Relaxed structures: P21/m MoTe2(001) on P63/mmc Al5C3N(0001)

5 cells of MoTe2(001) on 12 of Al5C3N(0001), with [100] along [11-20]; the film is strained by +5.0% and −1.3% in the plane and −1.7% along its normal. The learned potential PET-MAD placed the film on the substrate, for up to three pairs of terminations. DFT then relaxed up to 6 Å on each side of the interface, with the rest of the substrate held and the rest of the film rigid, and the same atoms of each slab alone.

The interface (120 Al, 72 C, 20 Mo, 24 N and 40 Te atoms), relaxed in r2SCAN+rVV10:
276
Lattice="-6.6445 0 0 0 -17.263 0 0 0 46.08" pbc="T T F"
N -4.981 -14.389 6.73
N -1.659 -14.389 6.73
N -6.642 -11.512 6.73
N -3.32 -11.512 6.73
N -4.981 -8.635 6.73
N -1.659 -8.635 6.73
N -6.642 -5.758 6.73
N -3.32 -5.758 6.73
N -4.981 -2.881 6.73
N -1.659 -2.881 6.73
N -6.642 -0.003 6.73
N -3.32 -0.003 6.73
Al -4.982 -16.307 6.869
Al -1.66 -16.307 6.869
Al -6.643 -13.43 6.869
Al -3.321 -13.43 6.869
Al -4.982 -10.553 6.869
Al -1.66 -10.553 6.869
Al -6.643 -7.676 6.869
Al -3.321 -7.676 6.869
Al -4.982 -4.798 6.869
Al -1.66 -4.798 6.869
Al -6.643 -1.921 6.869
Al -3.321 -1.921 6.869
Al -4.982 -14.39 8.76
Al -1.66 -14.39 8.76
Al -6.643 -11.512 8.76
Al -3.321 -11.512 8.76
Al -4.982 -8.635 8.76
Al -1.66 -8.635 8.76
Al -6.643 -5.758 8.76
Al -3.321 -5.758 8.76
Al -4.982 -2.881 8.76
Al -1.66 -2.881 8.76
Al -6.643 -0.004 8.76
Al -3.321 -0.004 8.76
C -4.981 -16.308 9.08
C -1.659 -16.308 9.08
C -6.642 -13.431 9.08
C -3.32 -13.431 9.08
C -4.981 -10.553 9.08
C -1.659 -10.553 9.08
C -6.642 -7.676 9.08
C -3.32 -7.676 9.08
C -4.981 -4.799 9.08
C -1.659 -4.799 9.08
C -6.642 -1.922 9.08
C -3.32 -1.922 9.08
Al -4.983 -16.304 10.992
Al -1.661 -16.304 10.992
Al -3.322 -13.427 10.992
Al 0 -13.427 10.992
Al -4.983 -10.549 10.992
Al -1.661 -10.549 10.992
Al -3.322 -7.672 10.992
Al 0 -7.672 10.992
Al -4.983 -4.795 10.992
Al -1.661 -4.795 10.992
Al -3.322 -1.918 10.992
Al 0 -1.918 10.992
C -4.983 -14.386 11.982
C -1.661 -14.386 11.982
C -3.322 -11.509 11.982
C 0 -11.509 11.982
C -4.983 -8.632 11.982
C -1.661 -8.632 11.982
C -3.322 -5.754 11.982
C 0 -5.754 11.982
C -4.983 -2.877 11.982
C -1.661 -2.877 11.982
C -3.322 0 11.982
C 0 0 11.982
Al -3.322 -15.345 12.973
Al 0 -15.345 12.973
Al -4.983 -12.468 12.973
Al -1.661 -12.468 12.973
Al -3.322 -9.591 12.973
Al 0 -9.591 12.973
Al -4.983 -6.713 12.973
Al -1.661 -6.713 12.973
Al -3.322 -3.836 12.973
Al 0 -3.836 12.973
Al -4.983 -0.959 12.973
Al -1.661 -0.959 12.973
C -3.322 -15.345 14.889
C 0 -15.345 14.889
C -4.983 -12.468 14.889
C -1.661 -12.468 14.889
C -3.322 -9.591 14.889
C 0 -9.591 14.889
C -4.983 -6.713 14.889
C -1.661 -6.713 14.889
C -3.322 -3.836 14.889
C 0 -3.836 14.889
C -4.983 -0.959 14.889
C -1.661 -0.959 14.889
Al -4.983 -14.386 15.181
Al -1.661 -14.386 15.181
Al -3.322 -11.509 15.181
Al 0 -11.509 15.181
Al -4.983 -8.632 15.181
Al -1.661 -8.632 15.181
Al -3.322 -5.754 15.181
Al 0 -5.754 15.181
Al -4.983 -2.877 15.181
Al -1.661 -2.877 15.181
Al -3.322 0 15.181
Al 0 0 15.181
Al -3.322 -15.345 17.171
Al 0 -15.345 17.171
N -4.983 -14.386 17.171
N -1.661 -14.386 17.171
Al -4.983 -12.468 17.171
Al -1.661 -12.468 17.171
N -3.322 -11.509 17.171
N 0 -11.509 17.171
Al -3.322 -9.591 17.171
Al 0 -9.591 17.171
N -4.983 -8.632 17.171
N -1.661 -8.632 17.171
Al -4.983 -6.713 17.171
Al -1.661 -6.713 17.171
N -3.322 -5.754 17.171
N 0 -5.754 17.171
Al -3.322 -3.836 17.171
Al 0 -3.836 17.171
N -4.983 -2.877 17.171
N -1.661 -2.877 17.171
Al -4.983 -0.959 17.171
Al -1.661 -0.959 17.171
N -3.322 0 17.171
N 0 0 17.171
Al -4.983 -14.386 19.161
Al -1.661 -14.386 19.161
Al -3.322 -11.509 19.161
Al 0 -11.509 19.161
Al -4.983 -8.632 19.161
Al -1.661 -8.632 19.161
Al -3.322 -5.754 19.161
Al 0 -5.754 19.161
Al -4.983 -2.877 19.161
Al -1.661 -2.877 19.161
Al -3.322 0 19.161
Al 0 0 19.161
C -3.322 -15.345 19.453
C 0 -15.345 19.453
C -4.983 -12.468 19.453
C -1.661 -12.468 19.453
C -3.322 -9.591 19.453
C 0 -9.591 19.453
C -4.983 -6.713 19.453
C -1.661 -6.713 19.453
C -3.322 -3.836 19.453
C 0 -3.836 19.453
C -4.983 -0.959 19.453
C -1.661 -0.959 19.453
Al -3.318 -15.342 21.369
Al -0.002 -15.349 21.367
Al -4.984 -12.472 21.369
Al -1.664 -12.462 21.368
Al -3.321 -9.586 21.369
Al 0 -9.592 21.371
Al -4.984 -6.713 21.373
Al -1.663 -6.712 21.372
Al -3.32 -3.837 21.372
Al -0.001 -3.835 21.372
Al -4.983 -0.961 21.369
Al -1.665 -0.959 21.372
C -6.644 -17.261 22.362
C -4.984 -14.383 22.36
C -1.666 -14.388 22.358
C -3.318 -11.509 22.36
C -0.002 -11.508 22.363
C -4.984 -8.633 22.366
C -1.665 -8.63 22.365
C -6.643 -5.756 22.367
C -3.321 -5.753 22.371
C -4.986 -2.877 22.362
C -1.663 -2.877 22.371
C -3.319 -0.002 22.365
Al -4.976 -16.302 23.35
Al -0.015 -13.435 23.347
Al -1.658 -16.303 23.366
Al -3.319 -13.422 23.363
Al -4.971 -10.559 23.352
Al -1.665 -10.541 23.365
Al -3.326 -7.67 23.368
Al -0.007 -7.677 23.365
Al -4.983 -4.79 23.367
Al -1.653 -4.797 23.368
Al -3.333 -1.922 23.368
Al 0 -1.913 23.365
C -4.97 -16.295 25.282
C -1.656 -16.304 25.305
C -3.325 -13.422 25.301
C -0.017 -13.433 25.279
C -4.973 -10.566 25.286
C -1.657 -10.541 25.305
C -3.334 -7.669 25.308
C -0.007 -7.682 25.302
C -4.979 -4.792 25.303
C -1.649 -4.795 25.31
C -3.333 -1.92 25.308
C -0.008 -1.907 25.301
Al -4.989 -14.375 25.539
Al 0 -11.512 25.526
Al -6.635 -17.251 25.572
Al -1.674 -14.388 25.58
Al -3.309 -11.509 25.587
Al -4.99 -8.644 25.556
Al -1.673 -8.624 25.591
Al -6.634 -5.762 25.581
Al -3.316 -5.747 25.57
Al -4.996 -2.874 25.598
Al -1.667 -2.871 25.565
Al -3.315 0.001 25.56
Te -5.738 -16.718 28.728
Te -5.643 -13.224 28.719
Te -5.7 -9.702 28.705
Te -5.719 -6.302 28.716
Te -5.659 -2.884 28.733
Te -2.335 -11.485 29.234
Te -2.304 -14.939 29.255
Te -2.298 -8.032 29.255
Te -2.317 -4.585 29.269
Te -2.305 -1.161 29.271
Mo -6.406 -14.957 30.643
Mo -6.405 -11.451 30.614
Mo -6.425 -8.01 30.668
Mo -6.415 -4.601 30.665
Mo -6.413 -1.181 30.673
Mo -3.946 -16.691 30.765
Mo -3.943 -13.211 30.788
Mo -3.955 -9.747 30.766
Mo -3.952 -6.305 30.773
Mo -3.946 -2.878 30.807
Te -1.408 -16.677 32.118
Te -1.389 -13.207 32.104
Te -1.409 -9.767 32.115
Te -1.419 -6.309 32.14
Te -1.405 -2.874 32.151
Te -4.661 -14.953 32.706
Te -4.682 -11.477 32.701
Te -4.654 -8.034 32.717
Te -4.669 -4.601 32.733
Te -4.655 -1.135 32.728
Te -0.745 -14.946 35.511
Te -0.745 -11.494 35.511
Te -0.745 -8.041 35.511
Te -0.745 -4.588 35.511
Te -0.745 -1.136 35.511
Te -4.093 -16.674 36.12
Te -4.093 -13.221 36.12
Te -4.093 -9.769 36.12
Te -4.093 -6.316 36.12
Te -4.093 -2.864 36.12
Mo -0.026 -16.67 37.442
Mo -0.026 -13.217 37.442
Mo -0.026 -9.765 37.442
Mo -0.026 -6.312 37.442
Mo -0.026 -2.859 37.442
Mo -2.439 -14.946 37.611
Mo -2.439 -11.494 37.611
Mo -2.439 -8.041 37.611
Mo -2.439 -4.588 37.611
Mo -2.439 -1.136 37.611
Te -5.018 -14.943 38.965
Te -5.018 -11.49 38.965
Te -5.018 -8.038 38.965
Te -5.018 -4.585 38.965
Te -5.018 -1.133 38.965
Te -1.708 -16.673 39.544
Te -1.708 -13.22 39.544
Te -1.708 -9.768 39.544
Te -1.708 -6.315 39.544
Te -1.708 -2.863 39.544

The strained slab of P21/m MoTe2(001) alone (20 Mo and 40 Te atoms), relaxed in r2SCAN+rVV10:
60
Lattice="-6.6445 0 0 0 -17.263 0 0 0 24" pbc="T T F"
Te -5.7 -16.676 6.585
Te -5.7 -13.223 6.585
Te -5.7 -9.77 6.585
Te -5.7 -6.318 6.585
Te -5.7 -2.865 6.585
Te -2.323 -14.949 7.152
Te -2.323 -11.496 7.152
Te -2.323 -8.044 7.152
Te -2.323 -4.591 7.152
Te -2.323 -1.139 7.152
Mo -6.407 -14.949 8.525
Mo -6.407 -11.497 8.525
Mo -6.407 -8.044 8.525
Mo -6.407 -4.591 8.525
Mo -6.407 -1.139 8.525
Mo -3.964 -16.676 8.667
Mo -3.964 -13.224 8.667
Mo -3.964 -9.771 8.667
Mo -3.964 -6.318 8.667
Mo -3.964 -2.866 8.667
Te -1.405 -16.676 9.997
Te -1.405 -13.223 9.997
Te -1.405 -9.771 9.997
Te -1.405 -6.318 9.997
Te -1.405 -2.865 9.997
Te -4.662 -14.95 10.601
Te -4.662 -11.498 10.601
Te -4.662 -8.045 10.601
Te -4.662 -4.593 10.601
Te -4.662 -1.14 10.601
Te -0.665 -14.952 13.38
Te -0.665 -11.5 13.38
Te -0.665 -8.047 13.38
Te -0.665 -4.595 13.38
Te -0.665 -1.142 13.38
Te -4.014 -16.68 13.989
Te -4.014 -13.227 13.989
Te -4.014 -9.775 13.989
Te -4.014 -6.322 13.989
Te -4.014 -2.87 13.989
Mo -6.59 -16.676 15.31
Mo -6.59 -13.223 15.31
Mo -6.59 -9.771 15.31
Mo -6.59 -6.318 15.31
Mo -6.59 -2.865 15.31
Mo -2.359 -14.952 15.479
Mo -2.359 -11.5 15.479
Mo -2.359 -8.047 15.479
Mo -2.359 -4.594 15.479
Mo -2.359 -1.142 15.479
Te -4.938 -14.949 16.834
Te -4.938 -11.496 16.834
Te -4.938 -8.044 16.834
Te -4.938 -4.591 16.834
Te -4.938 -1.139 16.834
Te -1.629 -16.679 17.412
Te -1.629 -13.226 17.412
Te -1.629 -9.774 17.412
Te -1.629 -6.321 17.412
Te -1.629 -2.869 17.412

The interface (120 Al, 72 C, 20 Mo, 24 N and 40 Te atoms), relaxed in r2SCAN+rVV10:
276
Lattice="-6.6445 0 0 0 -17.263 0 0 0 46.08" pbc="T T F"
N -4.981 -14.389 6.727
N -1.659 -14.389 6.727
N -6.642 -11.512 6.727
N -3.32 -11.512 6.727
N -4.981 -8.635 6.727
N -1.659 -8.635 6.727
N -6.642 -5.758 6.727
N -3.32 -5.758 6.727
N -4.981 -2.881 6.727
N -1.659 -2.881 6.727
N -6.642 -0.003 6.727
N -3.32 -0.003 6.727
Al -4.982 -16.307 6.866
Al -1.66 -16.307 6.866
Al -6.643 -13.43 6.866
Al -3.321 -13.43 6.866
Al -4.982 -10.553 6.866
Al -1.66 -10.553 6.866
Al -6.643 -7.676 6.866
Al -3.321 -7.676 6.866
Al -4.982 -4.798 6.866
Al -1.66 -4.798 6.866
Al -6.643 -1.921 6.866
Al -3.321 -1.921 6.866
Al -4.982 -14.39 8.757
Al -1.66 -14.39 8.757
Al -6.643 -11.512 8.757
Al -3.321 -11.512 8.757
Al -4.982 -8.635 8.757
Al -1.66 -8.635 8.757
Al -6.643 -5.758 8.757
Al -3.321 -5.758 8.757
Al -4.982 -2.881 8.757
Al -1.66 -2.881 8.757
Al -6.643 -0.004 8.757
Al -3.321 -0.004 8.757
C -4.981 -16.308 9.077
C -1.659 -16.308 9.077
C -6.642 -13.431 9.077
C -3.32 -13.431 9.077
C -4.981 -10.553 9.077
C -1.659 -10.553 9.077
C -6.642 -7.676 9.077
C -3.32 -7.676 9.077
C -4.981 -4.799 9.077
C -1.659 -4.799 9.077
C -6.642 -1.922 9.077
C -3.32 -1.922 9.077
Al -4.983 -16.304 10.989
Al -1.661 -16.304 10.989
Al -3.322 -13.427 10.989
Al 0 -13.427 10.989
Al -4.983 -10.549 10.989
Al -1.661 -10.549 10.989
Al -3.322 -7.672 10.989
Al 0 -7.672 10.989
Al -4.983 -4.795 10.989
Al -1.661 -4.795 10.989
Al -3.322 -1.918 10.989
Al 0 -1.918 10.989
C -4.983 -14.386 11.979
C -1.661 -14.386 11.979
C -3.322 -11.509 11.979
C 0 -11.509 11.979
C -4.983 -8.632 11.979
C -1.661 -8.632 11.979
C -3.322 -5.754 11.979
C 0 -5.754 11.979
C -4.983 -2.877 11.979
C -1.661 -2.877 11.979
C -3.322 0 11.979
C 0 0 11.979
Al -3.322 -15.345 12.97
Al 0 -15.345 12.97
Al -4.983 -12.468 12.97
Al -1.661 -12.468 12.97
Al -3.322 -9.591 12.97
Al 0 -9.591 12.97
Al -4.983 -6.713 12.97
Al -1.661 -6.713 12.97
Al -3.322 -3.836 12.97
Al 0 -3.836 12.97
Al -4.983 -0.959 12.97
Al -1.661 -0.959 12.97
C -3.322 -15.345 14.886
C 0 -15.345 14.886
C -4.983 -12.468 14.886
C -1.661 -12.468 14.886
C -3.322 -9.591 14.886
C 0 -9.591 14.886
C -4.983 -6.713 14.886
C -1.661 -6.713 14.886
C -3.322 -3.836 14.886
C 0 -3.836 14.886
C -4.983 -0.959 14.886
C -1.661 -0.959 14.886
Al -4.983 -14.386 15.178
Al -1.661 -14.386 15.178
Al -3.322 -11.509 15.178
Al 0 -11.509 15.178
Al -4.983 -8.632 15.178
Al -1.661 -8.632 15.178
Al -3.322 -5.754 15.178
Al 0 -5.754 15.178
Al -4.983 -2.877 15.178
Al -1.661 -2.877 15.178
Al -3.322 0 15.178
Al 0 0 15.178
Al -3.322 -15.345 17.168
Al 0 -15.345 17.168
N -4.983 -14.386 17.168
N -1.661 -14.386 17.168
Al -4.983 -12.468 17.168
Al -1.661 -12.468 17.168
N -3.322 -11.509 17.168
N 0 -11.509 17.168
Al -3.322 -9.591 17.168
Al 0 -9.591 17.168
N -4.983 -8.632 17.168
N -1.661 -8.632 17.168
Al -4.983 -6.713 17.168
Al -1.661 -6.713 17.168
N -3.322 -5.754 17.168
N 0 -5.754 17.168
Al -3.322 -3.836 17.168
Al 0 -3.836 17.168
N -4.983 -2.877 17.168
N -1.661 -2.877 17.168
Al -4.983 -0.959 17.168
Al -1.661 -0.959 17.168
N -3.322 0 17.168
N 0 0 17.168
Al -4.983 -14.386 19.158
Al -1.661 -14.386 19.158
Al -3.322 -11.509 19.158
Al 0 -11.509 19.158
Al -4.983 -8.632 19.158
Al -1.661 -8.632 19.158
Al -3.322 -5.754 19.158
Al 0 -5.754 19.158
Al -4.983 -2.877 19.158
Al -1.661 -2.877 19.158
Al -3.322 0 19.158
Al 0 0 19.158
C -3.322 -15.345 19.45
C 0 -15.345 19.45
C -4.983 -12.468 19.45
C -1.661 -12.468 19.45
C -3.322 -9.591 19.45
C 0 -9.591 19.45
C -4.983 -6.713 19.45
C -1.661 -6.713 19.45
C -3.322 -3.836 19.45
C 0 -3.836 19.45
C -4.983 -0.959 19.45
C -1.661 -0.959 19.45
Al -3.32 -15.348 21.364
Al -0.004 -15.343 21.366
Al -4.983 -12.472 21.365
Al -1.658 -12.462 21.365
Al -3.323 -9.593 21.368
Al -0.002 -9.586 21.366
Al -4.982 -6.713 21.37
Al -1.659 -6.712 21.369
Al -3.322 -3.835 21.369
Al -0.002 -3.837 21.369
Al -4.984 -0.961 21.367
Al -1.658 -0.959 21.369
C -3.324 -17.261 22.359
C -4.983 -14.383 22.356
C -1.656 -14.388 22.355
C -3.321 -11.508 22.361
C -0.005 -11.509 22.356
C -4.983 -8.633 22.363
C -1.657 -8.63 22.362
C -3.323 -5.755 22.365
C -0.002 -5.753 22.367
C -4.981 -2.876 22.36
C -1.659 -2.878 22.368
C -0.002 -0.002 22.362
Al -4.99 -16.301 23.349
Al -3.309 -13.434 23.344
Al -4.996 -10.559 23.349
Al -1.665 -16.304 23.363
Al -0.002 -13.422 23.361
Al -1.656 -10.541 23.362
Al -6.641 -7.669 23.365
Al -3.315 -7.677 23.361
Al -4.985 -4.79 23.364
Al -1.669 -4.796 23.366
Al -6.634 -1.922 23.365
Al -3.322 -1.912 23.362
C -4.996 -16.293 25.282
C -1.667 -16.305 25.303
C -6.642 -13.422 25.298
C -3.305 -13.431 25.276
C -4.995 -10.564 25.283
C -1.665 -10.543 25.303
C -6.634 -7.668 25.306
C -3.315 -7.682 25.298
C -4.988 -4.792 25.301
C -1.673 -4.795 25.308
C -6.634 -1.919 25.304
C -3.315 -1.907 25.299
Al -4.978 -14.373 25.541
Al -3.323 -11.511 25.522
Al -3.333 -17.251 25.573
Al -1.648 -14.388 25.575
Al -0.013 -11.509 25.588
Al -4.978 -8.643 25.55
Al -1.649 -8.625 25.587
Al -3.333 -5.762 25.577
Al -0.006 -5.746 25.571
Al -4.972 -2.874 25.594
Al -1.655 -2.871 25.562
Al -0.007 0.001 25.56
Te -4.192 -16.765 28.727
Te -4.301 -13.285 28.709
Te -4.233 -9.763 28.707
Te -4.222 -6.351 28.717
Te -4.279 -2.927 28.728
Te -0.943 -11.544 29.234
Te -0.969 -14.99 29.257
Te -0.976 -8.084 29.264
Te -0.958 -4.633 29.273
Te -0.968 -1.209 29.275
Mo -3.522 -15.001 30.636
Mo -3.528 -11.528 30.606
Mo -3.51 -8.063 30.661
Mo -3.52 -4.639 30.656
Mo -3.516 -1.229 30.666
Mo -5.974 -16.738 30.777
Mo -5.981 -13.265 30.799
Mo -5.97 -9.809 30.779
Mo -5.971 -6.352 30.791
Mo -5.976 -2.925 30.819
Te -1.883 -16.726 32.114
Te -1.898 -13.26 32.109
Te -1.887 -9.824 32.109
Te -1.879 -6.359 32.137
Te -1.887 -2.924 32.15
Te -5.239 -15.004 32.715
Te -5.218 -11.534 32.71
Te -5.251 -8.089 32.724
Te -5.231 -4.648 32.744
Te -5.245 -1.182 32.736
Te -1.332 -15.002 35.528
Te -1.332 -11.55 35.528
Te -1.332 -8.097 35.528
Te -1.332 -4.644 35.528
Te -1.332 -1.192 35.528
Te -4.63 -16.721 36.14
Te -4.63 -13.268 36.14
Te -4.63 -9.816 36.14
Te -4.63 -6.363 36.14
Te -4.63 -2.91 36.14
Mo -2.051 -16.725 37.462
Mo -2.051 -13.272 37.462
Mo -2.051 -9.82 37.462
Mo -2.051 -6.367 37.462
Mo -2.051 -2.914 37.462
Mo -6.282 -14.994 37.635
Mo -6.282 -11.541 37.635
Mo -6.282 -8.089 37.635
Mo -6.282 -4.636 37.635
Mo -6.282 -1.183 37.635
Te -3.707 -14.994 38.989
Te -3.707 -11.542 38.989
Te -3.707 -8.089 38.989
Te -3.707 -4.636 38.989
Te -3.707 -1.184 38.989
Te -0.371 -16.721 39.567
Te -0.371 -13.268 39.567
Te -0.371 -9.816 39.567
Te -0.371 -6.363 39.567
Te -0.371 -2.91 39.567

The strained slab of P21/m MoTe2(001) alone (20 Mo and 40 Te atoms), relaxed in r2SCAN+rVV10:
60
Lattice="-6.6445 0 0 0 -17.263 0 0 0 24" pbc="T T F"
Te -4.241 -16.728 6.577
Te -4.241 -13.276 6.577
Te -4.241 -9.823 6.577
Te -4.241 -6.37 6.577
Te -4.241 -2.918 6.577
Te -0.95 -15.001 7.152
Te -0.95 -11.549 7.152
Te -0.95 -8.096 7.152
Te -0.95 -4.644 7.152
Te -0.95 -1.191 7.152
Mo -3.525 -15.002 8.513
Mo -3.525 -11.549 8.513
Mo -3.525 -8.096 8.513
Mo -3.525 -4.644 8.513
Mo -3.525 -1.191 8.513
Mo -5.956 -16.727 8.68
Mo -5.956 -13.275 8.68
Mo -5.956 -9.822 8.68
Mo -5.956 -6.37 8.68
Mo -5.956 -2.917 8.68
Te -1.887 -16.727 9.991
Te -1.887 -13.275 9.991
Te -1.887 -9.822 9.991
Te -1.887 -6.37 9.991
Te -1.887 -2.917 9.991
Te -5.226 -15.002 10.609
Te -5.226 -11.549 10.609
Te -5.226 -8.097 10.609
Te -5.226 -4.644 10.609
Te -5.226 -1.192 10.609
Te -1.221 -15.001 13.377
Te -1.221 -11.548 13.377
Te -1.221 -8.096 13.377
Te -1.221 -4.643 13.377
Te -1.221 -1.191 13.377
Te -4.519 -16.72 13.989
Te -4.519 -13.267 13.989
Te -4.519 -9.814 13.989
Te -4.519 -6.362 13.989
Te -4.519 -2.909 13.989
Mo -1.94 -16.724 15.311
Mo -1.94 -13.271 15.311
Mo -1.94 -9.818 15.311
Mo -1.94 -6.366 15.311
Mo -1.94 -2.913 15.311
Mo -6.172 -14.993 15.484
Mo -6.172 -11.54 15.484
Mo -6.172 -8.087 15.484
Mo -6.172 -4.635 15.484
Mo -6.172 -1.182 15.484
Te -3.596 -14.993 16.838
Te -3.596 -11.54 16.838
Te -3.596 -8.088 16.838
Te -3.596 -4.635 16.838
Te -3.596 -1.183 16.838
Te -0.26 -16.719 17.416
Te -0.26 -13.267 17.416
Te -0.26 -9.814 17.416
Te -0.26 -6.362 17.416
Te -0.26 -2.909 17.416
